Relaxed surfaces of O3La2 (P63mc)

Miller indices refer to the conventional cell with roughly a = 3.9 Å, c = 24.8 Å. A slab's termination, or an adsorbate's site, needn't be the most stable one. Unless it was free, the lattice is the bulk crystal's, which may come from another functional.

A (0001) slab (8 La and 12 O atoms), relaxed in r2SCAN with the first 12 atoms held:
20
Lattice="3.8976 0 0 -1.9488 3.3754 0 0 0 38.6981" pbc="T T F"
O 1.949 1.125 12.189
O 0 0 13.982
La 1.949 1.125 14.683
O 0 2.25 16.167
La 0 0 17.729
O 1.949 1.125 18.365
O 0 0 20.333
La 0 2.25 20.984
O 1.949 1.125 22.491
La 0 0 24.05
O 0 2.25 24.701
O 0 0 26.494
O 0 0 7.825
La 1.949 1.125 8.456
O 0 2.25 9.994
La 0 0 11.513
La 0 2.25 27.172
O 1.949 1.125 28.686
La 0 0 30.221
O 0 2.25 30.852

A (11-20) slab (48 La and 72 O atoms), relaxed in r2SCAN with the first 40 atoms held:
120
Lattice="6.7508 0 0 0 25.0255 0 0 0 25.3839" pbc="T T F"
O 0 0.006 11.718
La 2.25 0.657 11.718
O 4.501 2.164 11.718
La 0 3.723 11.718
O 2.25 4.374 11.718
O 0 6.167 11.718
La 2.25 6.869 11.718
O 4.501 8.353 11.718
La 0 9.914 11.718
O 2.25 10.551 11.718
O 0 12.518 11.718
La 4.501 13.17 11.718
O 2.25 14.677 11.718
La 0 16.236 11.718
O 4.501 16.887 11.718
O 0 18.68 11.718
La 4.501 19.382 11.718
O 2.25 20.866 11.718
La 0 22.427 11.718
O 4.501 23.064 11.718
O 3.375 0.006 13.666
La 5.626 0.657 13.666
O 1.125 2.164 13.666
La 3.375 3.723 13.666
O 5.626 4.374 13.666
O 3.375 6.167 13.666
La 5.626 6.869 13.666
O 1.125 8.353 13.666
La 3.375 9.914 13.666
O 5.626 10.551 13.666
O 3.375 12.518 13.666
La 1.125 13.17 13.666
O 5.626 14.677 13.666
La 3.375 16.236 13.666
O 1.125 16.887 13.666
O 3.375 18.68 13.666
La 1.125 19.382 13.666
O 5.626 20.866 13.666
La 3.375 22.427 13.666
O 1.125 23.064 13.666
O 5.158 11.893 7.028
O 1.593 24.406 7.028
O 0.046 6.162 7.741
O 6.705 18.675 7.741
O 2.23 4.268 7.801
La 6.199 10.09 7.768
O 4.521 16.78 7.801
La 0.551 22.603 7.768
La 2.611 1.099 7.864
La 6.72 3.848 7.871
La 4.139 13.612 7.864
La 0.031 16.361 7.871
La 2.269 6.79 7.967
La 4.482 19.302 7.967
O 4.808 2.167 8.16
O 4.217 8.418 8.189
O 1.943 14.679 8.16
O 2.534 20.931 8.189
O 1.377 11.083 8.436
O 5.374 23.596 8.436
O 1.081 2.122 9.547
O 5.67 14.635 9.547
La 3.175 10.039 9.64
La 3.576 22.552 9.64
O 3.353 0.136 9.731
La 5.718 0.54 9.665
La 5.637 6.955 9.713
O 1.221 8.161 9.685
O 3.398 12.649 9.731
La 1.033 13.053 9.665
La 1.114 19.468 9.713
O 5.529 20.674 9.685
La 3.452 3.728 9.768
O 5.702 4.471 9.755
O 3.387 6.071 9.76
O 5.525 10.562 9.833
La 3.299 16.241 9.768
O 1.049 16.984 9.755
O 3.364 18.584 9.76
O 1.226 23.075 9.833
La 0.077 3.728 15.616
O 2.327 4.471 15.629
O 0.011 6.071 15.624
O 2.149 10.562 15.551
La 6.674 16.241 15.616
O 4.424 16.984 15.629
O 6.739 18.584 15.624
O 4.602 23.075 15.551
O 6.728 0.136 15.653
La 2.342 0.54 15.718
La 2.261 6.955 15.671
O 4.597 8.161 15.699
La 6.55 10.039 15.744
O 0.022 12.649 15.653
La 4.408 13.053 15.718
La 4.49 19.468 15.671
O 2.154 20.674 15.699
La 0.201 22.552 15.744
O 4.457 2.122 15.837
O 2.294 14.635 15.837
O 4.752 11.083 16.948
O 1.999 23.596 16.948
O 1.433 2.167 17.223
O 0.842 8.418 17.195
O 5.318 14.679 17.223
O 5.909 20.931 17.195
La 5.644 6.79 17.417
La 1.106 19.302 17.417
La 5.987 1.099 17.52
La 3.344 3.848 17.513
La 0.764 13.612 17.52
La 3.406 16.361 17.513
O 5.605 4.268 17.583
O 3.421 6.162 17.643
La 2.824 10.09 17.616
O 1.146 16.78 17.583
O 3.329 18.675 17.643
La 3.927 22.603 17.616
O 1.782 11.893 18.355
O 4.969 24.406 18.355

A (10-11) slab (32 La and 48 O atoms), relaxed in r2SCAN with the first 30 atoms held:
80
Lattice="3.8976 0 0 1.9488 25.2521 0 0 0 28.7514" pbc="T T F"
O 3.898 5.21 11.989
O 1.949 15.983 12.307
La 3.898 24.851 12.367
La 3.898 8.923 12.49
La 1.949 18.456 12.64
O 3.898 11.504 12.838
O 1.949 3.282 12.864
O 1.949 22.105 13.132
La 1.949 5.755 13.198
La 3.898 15.187 13.334
O 3.898 0.942 13.684
O 1.949 9.404 13.69
O 3.898 17.61 13.661
O 1.949 13.492 14.241
La 3.898 21.323 14.162
O 3.898 7.075 14.511
O 3.898 23.904 14.51
La 1.949 2.336 15.007
O 1.949 19.626 15.068
La 3.898 11.849 15.155
O 1.949 4.758 15.334
O 3.898 15.532 15.652
La 1.949 24.399 15.712
La 1.949 8.472 15.835
La 3.898 18.005 15.985
O 3.898 2.831 16.209
O 1.949 11.053 16.183
La 3.898 5.303 16.543
O 3.898 21.654 16.477
La 1.949 14.736 16.68
O 1.949 0.627 7.913
O 1.949 11.719 8.255
La 1.949 2.966 8.44
O 3.898 8.22 8.649
O 1.949 5.34 8.677
O 3.898 15.113 8.71
La 3.898 12.667 8.778
La 1.949 25.138 9.035
O 1.949 20.395 9.058
La 1.949 9.338 9.157
O 3.898 3.39 9.405
La 3.898 19.217 9.403
La 3.898 6.077 9.638
La 1.949 15.575 9.935
O 3.898 23.083 9.935
O 1.949 17.814 10.159
O 3.898 10.707 10.316
O 1.949 1.487 10.544
La 1.949 22.049 10.722
O 3.898 13.742 11.098
O 1.949 7.867 11.181
O 1.949 24.548 11.221
La 3.898 2.706 11.706
O 3.898 19.94 11.654
La 1.949 12.179 11.883
O 1.949 0.394 17.086
O 3.898 8.984 17.051
O 1.949 17.196 17.064
La 1.949 20.948 17.474
O 1.949 6.681 17.557
O 3.898 13.23 17.573
O 1.949 23.243 17.77
O 3.898 19.319 18.431
La 3.898 2 18.52
La 1.949 10.911 18.582
La 3.898 24.196 18.946
O 3.898 4.792 18.977
La 3.898 7.81 19.148
O 1.949 15.275 19.14
La 1.949 17.455 19.378
O 3.898 10.113 19.529
O 1.949 2.66 19.552
O 0 0 19.664
La 3.898 13.791 19.824
La 1.949 4.88 20.102
O 1.949 12.646 20.097
O 1.949 21.035 20.09
O 1.949 7.133 20.351
La 3.898 20.067 20.628
O 3.898 17.807 20.754

A (11-21) slab (48 La and 72 O atoms), relaxed in r2SCAN with the first 44 atoms held:
120
Lattice="6.7508 0 0 3.3754 25.1013 0 0 0 27.1764" pbc="T T F"
La 4.501 12.828 11.468
O 2.25 14.33 11.585
La 6.751 15.884 11.706
O 4.501 16.533 11.756
O 6.751 18.321 11.896
La 4.501 19.021 11.95
O 9.001 20.5 12.065
La 6.751 22.057 12.186
O 4.501 22.692 12.236
La 5.626 0.201 12.439
O 6.751 24.653 12.389
O 1.125 1.704 12.556
La 3.375 3.258 12.677
O 5.626 3.907 12.728
O 3.375 5.695 12.867
La 5.626 6.394 12.922
O 1.125 7.874 13.037
La 3.375 9.431 13.158
O 5.626 10.065 13.207
O 3.375 12.027 13.36
La 7.876 12.676 13.411
O 5.626 14.179 13.528
La 3.375 15.733 13.649
O 7.876 16.382 13.699
O 3.375 18.17 13.838
La 7.876 18.869 13.893
O 5.626 20.349 14.008
La 3.375 21.905 14.129
O 7.876 22.54 14.179
O 3.375 24.502 14.332
La 2.25 0.05 14.382
O 4.501 1.552 14.499
La 6.751 3.106 14.62
O 2.25 3.756 14.671
O 6.751 5.544 14.81
La 2.25 6.243 14.864
O 4.501 7.723 14.98
La 6.751 9.279 15.101
O 2.25 9.914 15.15
O 6.751 11.875 15.303
La 4.501 12.525 15.354
O 2.25 14.027 15.471
La 6.751 15.581 15.592
O 4.501 16.231 15.642
La 6.625 16.568 7.618
O 8.38 24.46 7.629
O 4.491 16.956 7.802
O 6.766 18.66 8.045
La 7.311 22.657 8.154
La 4.394 19.346 8.282
O 1.87 11.744 8.521
O 9.368 20.846 8.457
La 5.953 1.076 8.638
La 3.303 3.728 8.832
O 5.57 4.013 8.795
O 3.415 6.015 8.882
O 1.38 2.004 9.007
O 5.452 23.545 9.03
La 5.642 6.647 9.167
La 2.889 9.911 9.273
O 7.896 15.831 9.278
O 7.552 8.198 9.514
La 7.603 13.292 9.622
La 3.485 15.988 9.771
O 5.387 14.507 9.851
O 3.191 18.363 9.953
O 4.743 10.94 10.055
La 7.916 19.604 10.057
O 5.445 20.484 10.06
La 3.634 22.439 10.116
O 7.98 22.523 10.259
O 4.407 1.809 10.4
O 10.042 24.915 10.376
La 2.291 0.35 10.458
La 6.807 3.452 10.774
O 2.306 4.175 10.767
O 6.739 5.767 10.887
La 2.246 6.65 10.948
O 4.571 7.88 10.936
La 6.536 9.713 11.123
O 2.114 10.236 11.306
O 6.769 12.307 11.413
O 6.736 17.979 15.702
La 4.51 18.782 15.889
O 8.908 20.103 15.911
O 4.523 22.542 16.045
O 0.972 1.508 16.159
La 6.908 21.984 16.265
O 6.806 24.651 16.402
La 9.24 24.825 16.4
La 3.429 2.805 16.548
O 5.624 3.575 16.651
O 1.108 7.468 16.777
O 3.312 5.264 16.911
La 5.718 5.973 16.931
La 3.38 9.117 17.043
O 5.606 9.873 16.995
O 5.439 13.713 17.304
O 3.244 11.505 17.366
O 5.868 20.205 17.437
La 7.853 12.581 17.452
O 7.847 16.261 17.505
La 3.275 15.659 17.582
La 7.846 18.62 17.58
O 8.632 22.85 17.692
O 3.318 18.044 17.803
La 3.901 21.738 18.091
O 5.32 1.036 18.251
La 6.978 2.652 18.327
O 4.71 7.53 18.446
O 2.426 2 18.591
O 7.216 5.024 18.635
La 2.317 6.344 18.661
La 6.633 24.945 18.681
O 2.686 13.811 18.841
La 6.553 9.101 18.905
O 5.191 23.232 18.942
La 4.5 12.457 18.976
O 1.963 8.624 19.089
O 6.619 11.455 19.146

A (11-22) slab (48 La and 72 O atoms), relaxed in r2SCAN with the first 48 atoms held:
120
Lattice="6.7508 0 0 0 25.3272 0 0 0 26.8906" pbc="T T F"
La 3.375 9.496 11.27
La 0 22.16 11.27
O 5.626 10.125 11.368
O 4.501 22.789 11.368
O 3.375 12.069 11.671
O 0 24.733 11.671
La 2.25 0.05 11.771
La 1.125 12.713 11.771
O 4.501 1.539 12.003
O 5.626 14.202 12.003
La 0 3.079 12.243
La 3.375 15.742 12.243
O 2.25 3.722 12.343
O 1.125 16.386 12.343
O 0 5.494 12.619
O 3.375 18.158 12.619
La 2.25 6.187 12.727
La 1.125 18.851 12.727
O 4.501 7.654 12.956
O 5.626 20.317 12.956
La 0 9.196 13.196
La 3.375 21.86 13.196
O 2.25 9.826 13.294
O 1.125 22.489 13.294
O 0 11.77 13.597
O 3.375 24.433 13.597
La 4.501 12.413 13.697
La 5.626 25.077 13.697
O 1.125 1.239 13.929
O 2.25 13.902 13.929
La 3.375 2.779 14.169
La 0 15.442 14.169
O 5.626 3.422 14.269
O 4.501 16.086 14.269
O 3.375 5.194 14.545
O 0 17.858 14.545
La 5.626 5.888 14.653
La 4.501 18.551 14.653
O 1.125 7.354 14.881
O 2.25 20.018 14.881
La 3.375 8.897 15.122
La 0 21.56 15.122
O 5.626 9.526 15.219
O 4.501 22.189 15.219
O 3.375 11.47 15.522
O 0 24.133 15.522
La 1.125 12.113 15.623
La 2.25 24.777 15.623
O 0.161 1.227 7.862
O 3.215 13.891 7.862
La 2.349 1.173 8.087
La 1.027 13.837 8.087
O 1.994 3.53 8.243
La 6.567 3.728 8.223
O 1.382 16.194 8.243
La 3.559 16.392 8.223
O 4.431 2.164 8.691
O 0.248 6.141 8.661
O 5.695 14.828 8.691
O 3.128 18.804 8.661
La 2.264 7.187 9.03
La 1.112 19.85 9.03
O 1.954 9.53 9.206
O 1.422 22.194 9.206
La 6.485 9.774 9.34
La 3.641 22.438 9.34
O 6.604 12.143 9.375
O 3.522 24.807 9.375
O 4.59 8.264 9.513
O 5.536 20.928 9.513
La 5.666 0.57 9.765
La 4.46 13.233 9.765
La 3.324 3.488 10.302
O 5.742 4.038 10.328
La 0.051 16.152 10.302
O 4.384 16.701 10.328
O 1.398 1.677 10.37
O 1.977 14.341 10.37
O 3.313 5.845 10.548
O 0.062 18.509 10.548
La 5.717 6.464 10.686
La 4.409 19.128 10.686
O 1.093 7.814 11.137
O 2.282 20.478 11.137
O 4.378 1.248 15.86
O 5.748 13.912 15.86
La 6.648 2.408 16.176
O 2.169 3.228 16.197
La 3.478 15.071 16.176
O 1.207 15.891 16.197
La 2.104 5.576 16.55
La 1.271 18.239 16.55
O 6.558 4.86 16.555
O 3.568 17.523 16.555
O 4.222 7.14 16.971
O 5.904 19.804 16.971
O 2.17 9.551 17.217
O 1.206 22.214 17.217
La 6.533 8.984 17.302
La 3.593 21.648 17.302
O 1.214 0.759 17.368
O 6.345 11.459 17.368
O 2.161 13.422 17.368
O 3.781 24.123 17.368
La 4.158 11.644 17.658
La 5.968 24.308 17.658
La 3.262 2.159 17.833
La 0.114 14.822 17.833
O 5.479 2.835 18.253
O 0.881 7.11 18.35
O 4.648 15.498 18.253
O 2.494 19.773 18.35
O 3.31 4.644 18.426
O 0.065 17.308 18.426
La 5.483 5.099 18.466
La 4.643 17.763 18.466
La 3.007 8.105 18.711
O 4.66 9.622 18.75
La 0.368 20.769 18.711
O 5.466 22.285 18.75

A (11-23) slab (48 La and 72 O atoms), relaxed in r2SCAN with the first 47 atoms held:
120
Lattice="6.7508 0 0 3.3754 25.6993 0 0 0 26.793" pbc="T T F"
O 2.25 13.405 11.261
O 7.876 22.016 11.271
La 5.626 5.359 11.382
La 6.751 14.923 11.615
O 1.125 6.804 11.72
O 3.375 23.932 11.719
O 4.501 15.558 11.764
La 5.626 24.566 11.867
La 3.375 8.324 12.075
O 4.501 0.334 12.21
O 5.626 8.944 12.22
O 6.751 17.304 12.171
La 4.501 17.987 12.331
La 6.751 1.852 12.564
O 2.25 2.486 12.712
O 3.375 10.86 12.667
O 9.001 19.432 12.669
La 7.876 11.495 12.816
La 6.751 20.952 13.024
O 6.751 4.232 13.12
O 5.626 12.962 13.158
O 4.501 21.572 13.169
La 2.25 4.916 13.28
La 3.375 14.48 13.513
O 4.501 6.361 13.618
O 6.751 23.488 13.616
O 7.876 15.114 13.661
La 9.001 24.123 13.764
La 6.751 7.881 13.973
O 2.25 8.501 14.118
O 3.375 16.86 14.069
O 4.501 25.59 14.107
La 7.876 17.544 14.229
La 3.375 1.409 14.462
O 5.626 2.043 14.61
O 6.751 10.417 14.565
O 5.626 18.989 14.566
La 4.501 11.051 14.713
La 3.375 20.509 14.922
O 3.375 3.789 15.018
O 2.25 12.519 15.056
O 7.876 21.129 15.066
La 5.626 4.472 15.178
La 6.751 14.037 15.411
O 1.125 5.917 15.515
O 3.375 23.045 15.514
O 4.501 14.671 15.559
La 6.367 16.064 7.869
O 4.254 16.576 7.865
O 0.094 0.315 8.114
La 2.274 0.28 8.337
O 6.47 18.258 8.36
O 1.448 7.89 8.491
La 3.208 9.392 8.524
O 2.587 11.75 8.6
O 1.911 2.76 8.687
La 6.443 2.776 8.67
La 4.31 19.068 8.684
O 5.415 10.391 8.838
O 4.368 1.197 8.987
La 7.187 12.19 8.989
O 4.731 21.476 9.016
O 6.699 5.079 9.308
O 5.629 14.202 9.25
O 8.88 20.222 9.293
La 6.909 21.721 9.255
La 2.031 5.931 9.465
O 6.788 24.156 9.466
La 3.387 15.396 9.704
O 7.837 15.999 9.663
O 4.237 7.663 9.888
La 8.957 25.177 9.944
La 6.593 8.813 10.114
O 3.38 17.725 10.282
La 7.8 18.41 10.375
O 2.129 9.789 10.537
O 1.377 0.622 10.6
La 3.297 2.429 10.684
La 4.08 11.859 10.735
O 5.66 2.967 10.814
O 6.508 11.633 10.939
O 5.658 19.757 10.922
O 3.327 4.79 11.112
La 3.381 21.399 11.097
La 5.736 23.613 15.728
La 3.269 7.351 15.903
O 5.55 7.804 15.946
O 6.803 16.415 15.946
O 7.78 25.343 15.95
La 4.576 17.102 16.063
La 6.757 0.923 16.396
O 2.281 1.659 16.507
O 3.314 9.69 16.545
O 9.152 18.634 16.582
La 7.91 10.779 16.736
O 5.474 11.949 16.838
O 4.62 20.931 17.048
O 6.831 3.329 17.086
La 2.342 4.113 17.127
La 7.021 20.429 17.109
La 3.297 13.799 17.396
O 7.192 22.86 17.438
O 4.773 5.145 17.457
O 7.87 14.439 17.47
O 4.602 24.795 17.495
La 9.414 23.079 17.644
La 6.711 6.986 17.681
O 2.085 6.572 17.919
La 7.846 16.695 17.916
O 3.341 16.246 17.977
O 5.966 18.419 18.021
La 3.297 0.444 18.054
O 6.676 9.357 18.141
La 4.571 10.398 18.261
O 2.756 11.794 18.327
O 5.495 1.107 18.417
La 3.752 19.389 18.42
O 8.918 20.904 18.603
O 3.289 2.778 18.866
La 5.413 3.335 18.867
